Relaxed point defects in CdZn4Te4Se (Imm2)

Each is one defect in a periodic cell, named by the atoms that it adds and removes. Nearby atoms may have rearranged, and its site needn't be the most stable one. Unless it was free, the lattice is the bulk crystal's, which may come from another functional.

One interstitial H atom (Cd5HSe5Te20Zn20, charge +1), relaxed in r2SCAN+rVV10:
51
Lattice="-8.6075 0 6.0972 2.1519 10.7086 3.0486 -4.3038 0 -12.1944" pbc="T T T"
Te -4.305 2.188 -10.445
Zn -6.464 2.053 -8.954
Te -6.458 4.202 -7.417
Te -2.153 8.46 -7.4
Cd -8.596 0.002 -6.085
Cd -4.279 0.055 -6.132
Zn -8.6 4.326 -5.903
Zn -4.311 4.358 -5.913
Zn -4.307 8.651 -5.909
Se -4.302 10.702 -4.593
Te -8.606 2.201 -4.365
Te -4.323 2.223 -4.367
Te -8.59 6.454 -4.365
Te -4.319 6.488 -4.393
Cd -10.608 10.67 -2.972
Zn -10.747 2.088 -2.864
Zn -6.469 2.088 -2.854
Zn -2.16 2.265 -2.927
Zn -2.175 6.398 -2.904
Zn -10.696 6.325 -2.821
Zn -6.443 6.356 -2.844
Se -2.168 0.342 -1.319
Te -10.75 4.203 -1.295
Te -6.454 4.225 -1.318
Te -2.152 4.311 -1.307
Te -6.458 8.494 -1.324
Te -2.201 8.537 -1.343
Zn 0.005 7.984 -0.183
Cd -8.656 0.031 -0.023
Cd -4.48 0.008 0.105
Zn -8.595 4.341 0.204
Zn -4.316 4.342 0.186
Zn -0.001 4.304 0.212
Zn -8.596 8.611 0.188
Zn -4.346 8.616 0.215
H -0.074 9.938 0.745
Se -8.613 10.701 1.462
Se -4.341 10.706 1.482
Te -8.597 2.202 1.737
Te -8.595 6.476 1.736
Te -4.304 6.465 1.721
Te -4.316 2.235 1.759
Te 0.01 6.402 1.812
Zn -6.438 6.335 3.236
Zn -6.463 2.099 3.265
Zn -2.205 6.334 3.27
Te -6.46 4.232 4.801
Te -6.391 8.507 4.755
Te -2.153 8.477 4.785
Zn -4.27 8.605 6.335
Se -4.273 10.706 7.575

One interstitial H atom (Cd10HSe10Te40Zn40, charge -1), relaxed in r2SCAN+rVV10:
101
Lattice="2.1519 -10.7086 9.1458 8.6075 0 -12.1944 6.4557 10.7086 9.1458" pbc="T T T"
Se 6.411 -0.018 -7.677
Se 10.616 0.163 -7.64
Te 10.762 4.273 -7.399
Cd 8.518 0.029 -6.077
Zn 8.583 -4.358 -5.89
Te 8.601 -6.494 -4.371
Te 8.619 -2.203 -4.37
Te 12.932 6.464 -4.358
Te 8.604 2.233 -4.348
Cd 15.064 10.588 -2.961
Zn 10.75 -6.363 -2.857
Zn 6.469 -2.08 -2.87
Zn 10.811 2.063 -2.909
Zn 10.768 6.358 -2.856
Zn 10.754 -2.082 -2.828
Zn 6.459 2.09 -2.849
Se 2.123 -0.008 -1.552
Se 6.467 0.004 -1.567
Se 10.76 0.012 -1.556
Te 10.727 -8.504 -1.353
Te 6.474 -4.236 -1.332
Te 10.759 -4.242 -1.304
Te 6.454 4.243 -1.318
Te 10.781 4.21 -1.344
Te 15.27 8.478 -1.17
Cd 4.292 0.036 -0.041
Cd 8.611 0 0
Cd 12.915 0.016 -0.01
Zn 13.016 8.627 0.108
Zn 8.611 -8.638 0.199
Zn 4.315 -4.369 0.17
Zn 8.609 -4.36 0.211
Zn 12.918 -4.324 0.205
Zn 8.626 4.349 0.169
Zn 12.926 4.352 0.192
Te 4.366 -2.202 1.625
Te 4.304 -6.482 1.737
Te 8.596 -6.49 1.742
Te 8.65 -2.21 1.722
Te 12.939 -2.186 1.729
Te 4.303 2.204 1.747
Te 8.634 2.221 1.71
Te 12.934 2.213 1.734
Te 8.619 6.477 1.719
Te 12.909 6.49 1.717
Zn 10.752 -6.353 3.246
Zn 10.788 -2.067 3.237
Zn 6.465 -2.047 3.197
Zn 6.484 2.097 3.222
Zn 10.781 2.077 3.231
Zn 15.087 2.052 3.247
Zn 2.106 2.161 3.216
Zn 10.769 6.359 3.236
Zn 6.449 -6.356 3.27
Zn 15.078 -2.093 3.253
Zn 6.472 6.35 3.251
Zn 2.92 -2.011 3.812
Se 6.562 0.037 4.501
Se 10.802 0.007 4.538
Se 15.101 -0.017 4.556
Te 6.452 -8.504 4.791
Te 2.133 -4.322 4.814
Te 6.442 -4.208 4.773
Te 10.764 -4.217 4.782
H 4.238 -1.927 4.781
Te 6.46 4.226 4.783
Te 10.76 4.227 4.776
Te 10.766 8.499 4.777
Cd 4.302 -0.238 5.931
Cd 8.654 0.015 6.098
Cd 12.949 -0.01 6.099
Zn 4.296 -8.646 6.299
Zn 4.291 -4.359 6.323
Zn 8.594 -4.334 6.282
Zn 4.312 4.301 6.33
Zn 8.606 4.347 6.304
Zn 12.913 4.333 6.294
Zn 8.627 8.623 6.3
Te 4.314 2.079 7.731
Te 4.314 -6.507 7.847
Te 8.621 -2.2 7.826
Te 12.943 -2.219 7.827
Te 8.612 2.214 7.839
Te 12.911 2.202 7.83
Te 8.6 6.476 7.835
Te 4.311 -2.254 7.925
Zn 10.783 -2.076 9.323
Zn 6.414 2.073 9.302
Zn 10.763 2.081 9.34
Zn 6.458 -6.373 9.365
Zn 6.479 -2.08 9.359
Zn 6.456 6.462 9.408
Se 6.464 0.008 10.64
Se 10.752 -0.003 10.635
Te 6.442 4.227 10.837
Te 6.474 -4.234 10.892
Cd 8.607 -0.021 12.198
Cd 12.896 0.004 12.195
Zn 8.575 4.311 12.366
Te 8.626 -2.222 13.932
Te 8.614 2.189 13.92

Li in place of one Zn atom (Cd5LiSe5Te20Zn19, charge +1), loosely relaxed in r2SCAN+rVV10:
50
Lattice="-8.6075 0 6.0972 2.1519 10.7086 3.0486 -4.3038 0 -12.1944" pbc="T T T"
Te -4.344 2.213 -10.467
Zn -6.436 2.073 -8.913
Te -2.186 8.482 -7.454
Te -6.449 4.205 -7.357
Cd -4.187 0.042 -6.203
Cd -8.569 0.075 -6.092
Zn -4.29 4.349 -5.855
Zn -8.625 4.356 -5.938
Zn -4.304 8.643 -5.921
Zn -8.21 8.651 -5.554
Se -4.269 10.689 -4.581
Te -8.608 2.247 -4.373
Te -4.287 2.171 -4.387
Te -4.264 6.512 -4.353
Te -8.646 6.437 -4.325
Zn -10.794 2.112 -2.95
Zn -2.025 6.38 -2.972
Zn -6.441 2.056 -2.921
Zn -6.427 6.294 -2.868
Zn -2.169 2.191 -2.84
Zn -10.825 6.289 -2.789
Se -10.735 0.002 -1.742
Se -6.442 0.032 -1.501
Se -2.178 0.224 -1.464
Te -1.402 8.511 -1.495
Te -6.41 4.169 -1.353
Te -6.412 8.494 -1.392
Te -10.776 4.149 -1.31
Te -2.165 4.345 -1.339
Cd -8.702 0.047 -0.071
Cd -0.064 0.023 0.037
Cd -4.27 0.105 0.073
Zn -8.588 4.162 0.092
Zn -8.619 8.598 0.078
Zn -0.046 4.336 0.207
Zn -4.3 4.361 0.189
Zn -4.725 8.645 0.53
Li 0.037 8.726 0.804
Te -8.608 6.348 1.478
Te -8.609 2.149 1.756
Te -4.291 2.277 1.798
Te -0.017 6.368 1.811
Te -4.318 6.463 1.809
Zn -6.61 6.262 3.14
Zn -6.452 2.105 3.239
Zn -2.119 6.298 3.309
Se -6.477 0.046 4.599
Te -7.153 8.454 4.571
Te -6.5 4.236 4.791
Te -2.174 8.515 4.754

Li in place of one Zn atom (Cd10LiSe10Te40Zn39, charge -1), relaxed in r2SCAN+rVV10:
100
Lattice="2.1519 -10.7086 9.1458 8.6075 0 -12.1944 6.4557 10.7086 9.1458" pbc="T T T"
Se 6.453 0.01 -7.657
Te 10.766 4.217 -7.404
Cd 4.311 -0.001 -6.095
Cd 8.597 -0.032 -6.072
Zn 8.592 -4.307 -5.878
Te 8.619 -6.47 -4.359
Te 8.612 -2.211 -4.36
Te 8.614 2.213 -4.363
Te 12.915 6.492 -4.364
Cd 15.061 10.701 -3.045
Zn 6.481 -2.065 -2.9
Zn 6.466 2.069 -2.862
Zn 10.756 6.385 -2.852
Zn 10.764 -6.337 -2.809
Li 10.765 -2.016 -2.813
Zn 10.756 2.1 -2.822
Se 2.151 0.001 -1.551
Se 6.458 -0.001 -1.554
Se 10.755 0.07 -1.541
Te 10.761 -8.51 -1.318
Te 6.466 -4.208 -1.315
Te 10.764 -4.229 -1.309
Te 6.456 4.228 -1.315
Te 10.756 4.27 -1.314
Te 15.071 8.496 -1.309
Cd 4.314 0.007 -0.001
Cd 8.638 0.025 -0.014
Cd 12.873 0.017 -0.018
Zn 8.611 -8.627 0.188
Zn 8.648 -4.362 0.188
Zn 12.875 -4.371 0.19
Zn 4.318 -4.342 0.198
Zn 8.607 4.358 0.206
Zn 12.904 4.351 0.206
Zn 12.915 8.641 0.196
Te 4.302 -6.48 1.732
Te 8.607 -6.488 1.737
Te 4.306 -2.2 1.734
Te 8.609 -2.197 1.714
Te 12.907 -2.204 1.716
Te 4.3 2.214 1.732
Te 8.604 2.223 1.741
Te 12.918 2.213 1.74
Te 8.605 6.493 1.737
Te 12.906 6.483 1.725
Zn 6.461 -6.368 3.25
Zn 6.469 -2.07 3.232
Zn 10.757 -2.062 3.219
Zn 15.045 -2.07 3.226
Zn 2.147 2.067 3.244
Zn 6.454 2.083 3.237
Zn 10.761 2.086 3.235
Zn 15.063 2.091 3.248
Zn 6.443 6.363 3.244
Zn 10.76 -6.363 3.252
Zn 2.16 -2.069 3.256
Zn 10.762 6.369 3.25
Se 6.458 0.01 4.532
Se 10.758 0.009 4.538
Se 15.063 0.003 4.538
Se 2.154 0.005 4.556
Te 6.454 -8.503 4.787
Te 2.156 -4.221 4.794
Te 6.472 -4.231 4.766
Te 10.765 -4.213 4.769
Te 6.454 4.233 4.787
Te 10.764 4.236 4.788
Te 10.746 8.503 4.783
Cd 4.316 -0.038 6.121
Cd 8.601 -0.004 6.093
Cd 12.909 0.017 6.092
Zn 4.304 -8.625 6.297
Zn 4.331 -4.312 6.31
Zn 8.615 -4.346 6.295
Zn 4.303 4.341 6.313
Zn 8.608 4.35 6.301
Zn 12.923 4.37 6.3
Zn 8.601 8.639 6.284
Te 4.302 -6.473 7.83
Te 4.31 -2.219 7.834
Te 8.632 -2.207 7.827
Te 12.92 -2.186 7.827
Te 4.298 2.208 7.835
Te 8.602 2.206 7.829
Te 12.91 2.222 7.827
Te 8.61 6.486 7.834
Zn 6.451 -6.347 9.348
Zn 6.442 -2.073 9.292
Zn 10.769 -2.067 9.336
Zn 6.442 2.062 9.338
Zn 10.758 2.076 9.332
Zn 6.457 6.359 9.354
Se 6.452 -0.01 10.64
Se 10.76 0.007 10.645
Te 6.449 -4.215 10.878
Te 6.455 4.221 10.882
Cd 8.595 0.003 12.19
Zn 8.608 4.363 12.405
Te 8.6 -2.204 13.927
Te 8.609 2.209 13.926

N in place of one Se atom (Cd5NSe4Te20Zn20, charge +1), relaxed in r2SCAN+rVV10:
50
Lattice="-8.6075 0 6.0972 2.1519 10.7086 3.0486 -4.3038 0 -12.1944" pbc="T T T"
Te -4.362 2.194 -10.581
Zn -6.426 2.081 -8.958
Se -6.44 0.018 -7.654
Te -2.172 8.665 -7.575
Te -2.262 4.214 -7.464
Te -6.424 4.228 -7.412
Zn -8.623 4.339 -5.958
Zn -4.213 8.686 -5.937
Zn -4.324 4.384 -5.812
Se -8.486 10.541 -4.496
Te -8.657 2.207 -4.392
Te -4.367 2.203 -4.31
Te -8.615 6.406 -4.336
Te -4.278 6.547 -4.336
Cd -6.354 10.643 -2.958
Cd -2.18 10.707 -3.026
Zn -10.828 2.041 -2.945
Zn -6.553 2.107 -2.876
Zn -10.836 6.426 -2.869
Zn -6.454 6.356 -2.85
Zn -2.161 6.425 -2.778
Zn -2.521 1.978 -2.501
N -1.353 0.385 -2.343
Se -10.8 0.021 -1.556
Se -6.536 0.011 -1.574
Te -6.476 4.201 -1.272
Te -2.176 4.26 -1.272
Te -6.417 8.443 -1.254
Te -2.022 8.587 -1.211
Cd -0.177 0.139 -0.407
Zn -8.706 4.758 -0.123
Zn -8.659 8.719 0.101
Zn 0.257 9.26 0.101
Zn -4.316 4.406 0.226
Zn -4.237 8.603 0.203
Zn -0.004 4.469 0.263
Te 0.023 6.726 1.639
Te -8.661 6.536 1.717
Te -4.354 2.267 1.791
Te -4.272 6.485 1.77
Te -8.838 1.528 2.263
Cd -6.526 10.49 3.041
Zn -6.472 6.217 3.174
Zn -2.049 6.325 3.19
Zn -6.445 1.897 3.395
Cd -2.677 10.691 3.41
Te -6.506 4.153 4.77
Te -6.371 8.302 4.767
Te -2.091 8.419 4.809
Zn -4.254 8.533 6.315

N in place of one Se atom (Cd5NSe4Te20Zn20, atomic moments summing to 0.5 μB), loosely relaxed in r2SCAN+rVV10:
50
Lattice="-8.6075 0 6.0972 2.1519 10.7086 3.0486 -4.3038 0 -12.1944" pbc="T T T"
Te -4.317 2.248 -10.454
Zn -6.469 2.135 -8.908
Se -6.515 0.01 -7.666
Te -6.477 4.283 -7.406
Te -2.172 8.541 -7.41
Zn -4.275 4.444 -6.005
Zn -8.595 4.347 -5.833
Zn -4.31 8.593 -5.846
Te -4.213 2.27 -4.57
Te -8.577 6.526 -4.35
Te -8.508 2.17 -4.311
Te -4.298 6.44 -4.331
Cd -2.208 10.663 -3.09
Cd -6.512 10.706 -3.035
Zn -6.224 2.025 -2.94
Zn -10.725 2.105 -2.897
Zn -2.111 6.131 -2.916
Zn -10.784 6.439 -2.912
Zn -6.45 6.333 -2.775
Zn -2.47 1.666 -2.661
Te -2.088 8.345 -1.507
Te -10.726 4.283 -1.393
Te -6.423 4.14 -1.304
Te -2.197 4.056 -1.306
Te -6.368 8.521 -1.266
Cd -0.248 0.048 -0.048
Zn -4.094 8.68 0.122
Zn -8.606 4.252 0.182
Zn -0.036 4.406 0.191
Zn -8.574 8.597 0.159
Cd -3.399 0.015 0.304
Zn -4.297 4.384 0.26
Zn -0.345 9 0.379
N -1.036 10.689 1.156
Se -3.231 10.702 1.27
Se -8.611 10.704 1.437
Te -8.571 6.415 1.683
Te -0.052 6.604 1.695
Te -4.31 2.216 1.783
Te -4.319 6.565 1.752
Te -8.739 2.2 1.898
Zn -6.485 2.042 3.268
Zn -6.472 6.399 3.295
Zn -2.159 6.406 3.253
Cd -6.835 10.703 3.331
Se -6.575 0.011 4.629
Te -6.442 4.229 4.811
Te -2.146 8.525 4.831
Te -6.593 8.501 4.949
Zn -4.337 8.702 6.298

N in place of one Se atom (Cd10NSe9Te40Zn40, charge -1), relaxed in r2SCAN+rVV10:
100
Lattice="2.1519 -10.7086 9.1458 8.6075 0 -12.1944 6.4557 10.7086 9.1458" pbc="T T T"
Se 6.451 -0.001 -7.659
Te 10.757 4.231 -7.413
Cd 8.591 -0.002 -6.07
Zn 8.623 -4.301 -5.847
Te 8.598 -6.487 -4.379
Te 12.894 6.487 -4.392
Te 8.68 -2.172 -4.295
Te 8.675 2.171 -4.298
Zn 6.487 -2.046 -2.863
Zn 6.486 2.043 -2.859
Zn 10.754 -6.281 -2.845
Zn 10.757 6.277 -2.839
Zn 10.754 -1.64 -2.621
Zn 10.753 1.644 -2.621
Se 2.181 0.01 -1.553
N 10.758 0.002 -1.59
Se 6.557 -0.003 -1.518
Te 10.759 -4.111 -1.354
Te 10.758 -8.455 -1.326
Te 6.482 -4.228 -1.321
Te 10.765 4.113 -1.34
Te 6.46 4.218 -1.319
Te 15.066 8.522 -1.331
Cd 8.998 0 -0.276
Cd 12.519 0.002 -0.276
Cd 4.375 0.006 -0.023
Zn 8.608 -8.621 0.199
Zn 4.32 -4.35 0.181
Zn 8.658 -4.325 0.212
Zn 12.87 -4.327 0.206
Zn 8.638 4.303 0.201
Zn 12.884 4.335 0.213
Zn 12.91 8.623 0.185
Te 4.3 -6.478 1.733
Te 4.317 -2.205 1.713
Te 8.63 -2.129 1.66
Te 12.886 -2.131 1.655
Te 8.632 2.118 1.656
Te 12.891 2.131 1.656
Te 4.306 2.208 1.724
Te 8.61 6.454 1.727
Te 12.933 6.484 1.747
Te 8.621 -6.475 1.756
Zn 2.166 -2.063 3.225
Zn 10.758 -2.093 3.206
Zn 15.024 -2.062 3.19
Zn 6.497 -2.049 3.197
Zn 2.152 2.075 3.24
Zn 6.494 2.053 3.192
Zn 10.76 2.064 3.196
Zn 15.024 2.064 3.195
Zn 6.45 6.345 3.244
Zn 10.767 6.354 3.242
Zn 10.777 -6.408 3.296
Zn 6.453 -6.349 3.262
Se 2.15 0.002 4.548
Se 6.459 0.003 4.538
Se 10.764 -0.009 4.533
Se 15.061 -0.001 4.535
Te 6.467 -8.498 4.786
Te 2.152 -4.209 4.784
Te 6.454 -4.193 4.779
Te 10.759 -4.232 4.78
Te 6.452 4.196 4.773
Te 10.758 4.21 4.767
Te 10.776 8.499 4.781
Cd 4.32 0.01 6.119
Cd 8.615 -0.001 6.091
Cd 12.905 -0.025 6.099
Zn 4.305 -8.62 6.281
Zn 8.606 -4.352 6.302
Zn 4.299 -4.277 6.329
Zn 4.295 4.303 6.324
Zn 8.608 4.336 6.294
Zn 12.905 4.343 6.298
Zn 8.615 8.641 6.274
Te 4.301 -6.453 7.816
Te 12.907 -2.253 7.824
Te 8.595 -2.206 7.832
Te 8.59 2.201 7.839
Te 12.901 2.193 7.835
Te 8.608 6.482 7.822
Te 4.228 -2.158 7.895
Te 4.232 2.178 7.891
Cd 2.158 -10.673 9.133
Zn 6.455 -6.352 9.341
Zn 10.75 -2.094 9.334
Zn 6.422 -2.044 9.325
Zn 6.416 2.046 9.335
Zn 10.74 2.064 9.346
Zn 6.439 6.372 9.332
Se 6.351 0 10.677
Se 10.726 -0.016 10.652
Te 6.443 -4.217 10.879
Te 6.443 4.235 10.871
Cd 8.529 -0.006 12.176
Cd 12.9 0.002 12.192
Zn 8.591 4.356 12.398
Te 8.607 -2.213 13.92
Te 8.603 2.204 13.918

As in place of one Se atom (AsCd5Se4Te20Zn20, charge +3), relaxed in r2SCAN+rVV10:
50
Lattice="-8.6075 0 6.0972 2.1519 10.7086 3.0486 -4.3038 0 -12.1944" pbc="T T T"
Te -4.292 2.167 -10.434
Cd -2.222 10.62 -9.036
Zn -6.418 2.079 -8.917
Te -6.424 4.265 -7.429
Te -1.946 8.39 -7.338
Zn -8.578 4.356 -5.952
Zn -4.156 8.622 -5.985
Zn -4.288 4.329 -5.913
Se -4.335 10.677 -4.65
Te -8.642 2.237 -4.419
Te -4.382 2.154 -4.382
Te -8.521 6.475 -4.412
Te -4.304 6.487 -4.434
Zn -2.222 2.518 -3.102
Cd -2.191 10.674 -3.108
Cd -6.433 10.704 -3.044
Zn -10.728 2.08 -2.865
Zn -6.549 2.164 -2.891
Zn -10.653 6.317 -2.851
Zn -6.394 6.405 -2.863
Zn -2.169 6.397 -2.912
Se -6.681 0.048 -1.649
Te -10.727 4.198 -1.294
Te -6.449 4.276 -1.328
Te -2.181 4.303 -1.27
Te -6.409 8.509 -1.323
Te -2.175 8.496 -1.329
Cd -4.654 0.502 -0.188
Cd -8.731 0.01 0.027
Zn 0.054 4.175 0.081
Zn -8.575 4.353 0.19
Zn -4.362 4.445 0.225
Zn -4.292 8.633 0.17
Zn -0.147 8.457 0.264
Zn -8.461 8.603 0.257
Se -8.646 10.702 1.483
Te 0.119 6.235 1.7
Te -8.607 2.196 1.758
Te -4.283 2.336 1.797
Te -8.569 6.446 1.773
Te -4.274 6.547 1.78
As -0.263 9.945 2.203
Zn -6.459 2.086 3.236
Zn -2.05 6.333 3.166
Zn -6.425 6.403 3.258
Te -1.656 8.723 4.256
Se -6.506 0.074 4.628
Te -6.407 4.256 4.744
Te -6.577 8.533 4.854
Zn -4.71 8.703 6.591

As in place of one Se atom (AsCd10Se9Te40Zn40, charge -1), relaxed in r2SCAN+rVV10:
100
Lattice="2.1519 -10.7086 9.1458 8.6075 0 -12.1944 6.4557 10.7086 9.1458" pbc="T T T"
Se 6.463 -0.004 -7.656
Te 10.759 4.233 -7.423
Cd 4.311 0 -6.102
Cd 8.611 0.008 -6.076
Zn 8.598 -4.345 -5.911
Te 8.613 -6.478 -4.368
Te 8.617 -2.224 -4.388
Te 8.608 2.234 -4.381
Te 12.918 6.486 -4.365
Zn 6.479 -2.051 -2.878
Zn 6.468 2.062 -2.864
Zn 10.755 -6.358 -2.838
Zn 10.758 -2.014 -2.829
Zn 10.759 2.001 -2.834
Zn 10.761 6.356 -2.849
Se 2.145 -0.008 -1.566
As 10.757 -0.004 -1.589
Se 6.442 0.001 -1.547
Te 10.758 -8.51 -1.317
Te 6.461 -4.212 -1.333
Te 10.761 -4.229 -1.329
Te 6.457 4.22 -1.317
Te 10.76 4.225 -1.337
Te 15.068 8.494 -1.325
Cd 8.709 0.007 -0.077
Cd 12.806 -0.001 -0.08
Cd 4.304 0.007 -0.011
Zn 8.604 -8.634 0.192
Zn 4.314 -4.341 0.187
Zn 8.614 -4.319 0.194
Zn 12.899 -4.33 0.202
Zn 8.621 4.334 0.196
Zn 12.896 4.327 0.198
Zn 12.913 8.632 0.177
Te 4.3 -6.477 1.722
Te 8.602 -6.47 1.713
Te 4.304 -2.204 1.726
Te 8.592 -2.186 1.725
Te 12.918 -2.19 1.727
Te 4.303 2.209 1.737
Te 8.597 2.198 1.725
Te 12.922 2.191 1.725
Te 8.611 6.484 1.719
Te 12.91 6.476 1.71
Zn 6.456 -6.364 3.24
Zn 10.751 -6.354 3.238
Zn 2.156 -2.078 3.236
Zn 6.461 -2.083 3.236
Zn 10.75 -2.08 3.214
Zn 15.054 -2.082 3.224
Zn 2.152 2.071 3.245
Zn 6.467 2.077 3.237
Zn 10.759 2.071 3.206
Zn 15.052 2.083 3.231
Zn 6.456 6.364 3.234
Zn 10.765 6.358 3.234
Se 2.155 -0.005 4.545
Se 6.447 -0.002 4.539
Se 10.757 -0.001 4.527
Se 15.067 0 4.531
Te 6.457 -8.501 4.775
Te 2.154 -4.234 4.774
Te 6.46 -4.238 4.777
Te 10.762 -4.219 4.776
Te 6.458 4.238 4.771
Te 10.764 4.225 4.769
Te 10.767 8.497 4.768
Cd 4.306 -0.001 6.122
Cd 8.607 0 6.084
Cd 12.908 0.004 6.079
Zn 4.3 -8.638 6.28
Zn 4.311 -4.356 6.294
Zn 8.611 -4.355 6.299
Zn 8.614 4.346 6.287
Zn 4.308 4.353 6.286
Zn 12.911 4.355 6.292
Zn 8.611 8.629 6.264
Te 4.299 -6.493 7.828
Te 4.301 -2.232 7.813
Te 8.607 -2.207 7.819
Te 12.914 -2.197 7.814
Te 4.3 2.231 7.811
Te 8.61 2.209 7.819
Te 12.913 2.211 7.82
Te 8.615 6.483 7.819
Zn 6.455 -6.36 9.343
Zn 6.441 -2.06 9.322
Zn 10.76 -2.076 9.321
Zn 6.442 2.059 9.317
Zn 10.76 2.078 9.324
Zn 6.462 6.35 9.338
Se 6.468 0.001 10.642
Se 10.771 0.002 10.629
Te 6.452 -4.22 10.868
Te 6.45 4.217 10.869
Cd 8.606 0.001 12.177
Zn 8.598 4.344 12.388
Te 8.608 -2.205 13.914
Te 8.606 2.205 13.921
Cd 8.604 -0.003 18.285

As in place of one Se atom (AsCd10Se9Te40Zn40, atomic moments summing to 0.7 μB), relaxed in r2SCAN+rVV10:
100
Lattice="2.1519 -10.7086 9.1458 8.6075 0 -12.1944 6.4557 10.7086 9.1458" pbc="T T T"
Se 6.464 -0.004 -7.659
Te 10.758 4.227 -7.419
Cd 4.311 -0.002 -6.104
Cd 8.61 -0.005 -6.087
Zn 8.614 -4.351 -5.913
Te 8.612 -6.483 -4.377
Te 8.617 -2.227 -4.381
Te 8.62 2.215 -4.37
Te 12.916 6.485 -4.376
Zn 6.466 -2.075 -2.879
Zn 6.463 2.061 -2.861
Zn 10.762 6.376 -2.857
Zn 10.757 -6.372 -2.85
Zn 10.758 -2.037 -2.823
Zn 10.764 2.069 -2.806
Se 2.145 -0.006 -1.573
Se 6.425 -0.01 -1.561
As 10.763 -0.009 -1.594
Te 10.757 -8.514 -1.323
Te 6.462 -4.224 -1.33
Te 10.763 -4.249 -1.33
Te 6.459 4.219 -1.32
Te 10.765 4.256 -1.322
Te 15.064 8.495 -1.331
Cd 8.663 0.022 -0.099
Cd 12.85 0.023 -0.098
Cd 4.292 0.003 -0.008
Zn 8.608 -8.638 0.187
Zn 4.313 -4.348 0.186
Zn 8.616 -4.332 0.189
Zn 12.904 -4.328 0.198
Zn 8.612 4.344 0.199
Zn 12.916 4.338 0.199
Zn 12.915 8.631 0.176
Te 4.307 -6.482 1.718
Te 8.605 -6.479 1.718
Te 4.304 -2.211 1.721
Te 8.606 -2.184 1.704
Te 12.91 -2.184 1.713
Te 4.302 2.21 1.73
Te 8.609 2.196 1.716
Te 12.925 2.194 1.718
Te 8.613 6.482 1.729
Te 12.919 6.481 1.716
Zn 6.455 -6.366 3.24
Zn 10.753 -6.357 3.241
Zn 2.153 -2.082 3.226
Zn 6.459 -2.08 3.221
Zn 10.752 -2.072 3.212
Zn 15.055 -2.071 3.215
Zn 2.148 2.068 3.237
Zn 6.463 2.07 3.224
Zn 10.767 2.071 3.21
Zn 15.069 2.079 3.223
Zn 6.455 6.359 3.24
Zn 10.77 6.356 3.234
Se 2.154 -0.008 4.537
Se 6.455 -0.005 4.531
Se 10.761 -0.001 4.528
Se 15.065 0.002 4.526
Te 6.462 -8.501 4.77
Te 2.158 -4.235 4.765
Te 6.467 -4.232 4.765
Te 10.762 -4.223 4.769
Te 6.459 4.222 4.776
Te 10.766 4.223 4.768
Te 10.764 8.495 4.764
Cd 4.307 -0.009 6.103
Cd 8.611 -0.001 6.085
Cd 12.911 0.005 6.08
Zn 4.309 -8.636 6.276
Zn 4.312 -4.357 6.284
Zn 8.609 -4.353 6.297
Zn 8.617 4.346 6.288
Zn 12.916 4.349 6.288
Zn 4.303 4.352 6.286
Zn 8.613 8.628 6.266
Te 4.303 -6.489 7.819
Te 4.295 -2.23 7.816
Te 8.607 -2.209 7.819
Te 12.912 -2.195 7.819
Te 4.298 2.211 7.826
Te 8.618 2.209 7.818
Te 12.919 2.211 7.817
Te 8.616 6.482 7.817
Zn 6.453 -6.358 9.34
Zn 6.442 -2.063 9.321
Zn 10.757 -2.079 9.324
Zn 6.465 2.065 9.323
Zn 10.771 2.073 9.324
Zn 6.466 6.355 9.333
Se 6.487 0.001 10.636
Se 10.774 -0.001 10.628
Te 6.454 -4.221 10.87
Te 6.458 4.223 10.865
Cd 8.621 0 12.183
Zn 8.612 4.341 12.383
Te 8.609 -2.21 13.916
Te 8.616 2.206 13.916
Cd 8.607 -0.004 18.278

Ag in place of one Zn atom (AgCd5Se5Te20Zn19, charge -1), relaxed in r2SCAN+rVV10:
50
Lattice="-8.6075 0 6.0972 2.1519 10.7086 3.0486 -4.3038 0 -12.1944" pbc="T T T"
Cd -4.316 0.014 -12.167
Te -4.3 2.149 -10.411
Zn -6.439 2.043 -8.96
Te -6.435 4.229 -7.446
Te -2.135 8.502 -7.386
Cd -8.648 0.001 -6.088
Zn -8.582 4.339 -5.934
Zn -4.303 4.353 -5.923
Zn -4.32 8.644 -5.929
Se -4.341 10.688 -4.583
Te -8.62 2.204 -4.364
Te -4.327 2.194 -4.407
Te -8.614 6.471 -4.371
Te -4.319 6.49 -4.394
Cd -2.161 10.692 -3.076
Zn -10.779 2.033 -2.853
Zn -6.462 2.068 -2.873
Zn -2.183 2.105 -2.892
Zn -2.172 6.346 -2.867
Zn -6.462 6.353 -2.857
Zn -10.772 6.381 -2.836
Se -2.134 0.037 -1.574
Te -2.226 4.224 -1.39
Te -10.756 4.214 -1.328
Te -6.479 4.216 -1.325
Te -6.453 8.493 -1.317
Te -2.13 8.496 -1.331
Cd -4.281 0.002 -0.032
Zn -8.621 4.332 0.202
Zn -4.303 4.336 0.161
Ag 0.003 4.393 0.183
Zn -8.597 8.618 0.209
Zn -4.282 8.63 0.166
Zn 0.006 8.649 0.22
Se -8.573 10.68 1.528
Se -4.299 10.701 1.482
Te -8.596 2.198 1.738
Te -4.275 2.19 1.699
Te -8.595 6.465 1.738
Te -4.275 6.478 1.696
Te 0.008 6.585 1.799
Cd -6.426 10.694 3.08
Zn -6.411 2.09 3.223
Zn -6.41 6.329 3.228
Zn -2.136 6.397 3.247
Se -6.478 0.008 4.54
Te -6.364 4.213 4.722
Te -6.456 8.47 4.782
Te -2.179 8.531 4.786
Zn -4.319 8.639 6.3
